PtFe15 (Pm-3m)

PtFe15 was modelled from MnFe15 (Pm-3m; itself a constructed crystal) by replacing Mn by Pt.

How was it computed?
GPAW relaxed the cell in PBEsol, with GPAW's PBE PAW data sets, plane waves to 550 eV, Gaussian smearing of 0.1 eV. That geometry also served for OFR2 (VASP). A copy was also relaxed with the machine-learned potential MACE-MPA-0 and r2SCAN (VASP).

Computing times, on virtual CPUs of a shared Intel Xeon server
Method | k-points | One run
PBEsol (GPAW) | 6×6×6 | 2 min on 8 CPUs
r2SCAN (VASP) | 6×6×6 | not given
OFR2 (VASP) | 6×6×6 | not given
MACE-MPA-0 | n/a | under 1 s on 1 CPU
PBEsol+DMFT (w2dynamics) | 8×8×8 | not given
One run is the wall time to compute the 16-atom cell from scratch, at fixed geometry with those k-points, plus any analysis of its bands, orbitals and charges, which differs between methods. DMFT's k-points and times are for primitive cells, which can have fewer atoms, and one run covers its bands and all the iterations of its loop.

OFR2 is an orbital-free form of r2SCAN, made for metals, which takes the density's Laplacian in place of the kinetic energy density. The density of states is a broadened average over interpolated bands, and can be 20% or more from the value at the Fermi level itself. The spins were started parallel, and another order may lie lower.

Where are the atoms?
The crystal is cubic, Pm-3m (No. 221), with a = 5.685 Å. Its sites are Pt 1a (0, 0, 0); Fe 1b (1/2, 1/2, 1/2), 3c (0, 1/2, 1/2), 3d (0, 0, 1/2), 8g (0.256, 0.256, 0.256).

What does the calculation predict?
Property | Method and value
Formation energy (eV/atom) | PBEsol gives −0.003, MACE-MPA-0 gives −0.011, r2SCAN gives −0.071
Spin moment per atom (μB) | PBEsol gives 2.23, r2SCAN gives 2.56, OFR2 gives 2.32
Volume per atom (Å³) | PBEsol gives 11.48, MACE-MPA-0 gives 12.20, r2SCAN gives 12.04
Bulk modulus (GPa) | MACE-MPA-0 gives 200
Density of states within 0.4 eV of E_F (states/eV per atom) | PBEsol gives 0.90, r2SCAN gives 0.66, OFR2 gives 0.82

It has no band gap in PBEsol, and the states at the Fermi level are mainly Fe d. Dynamical mean-field theory (PBEsol+DMFT in w2dynamics; U = 6.6 eV and J = 0.82 eV on Fe d) describes the paramagnet at 600 K. Such results depend on U and J. The paramagnet is a bad metal, in which d electrons of Fe scatter too strongly to form quasiparticles, so it has no mass enhancement. It has unscreened d moments of up to 2.0 μB.

What is known of its stability?
At 0 K, MACE-MPA-0 finds no imaginary vibration at the zone centre.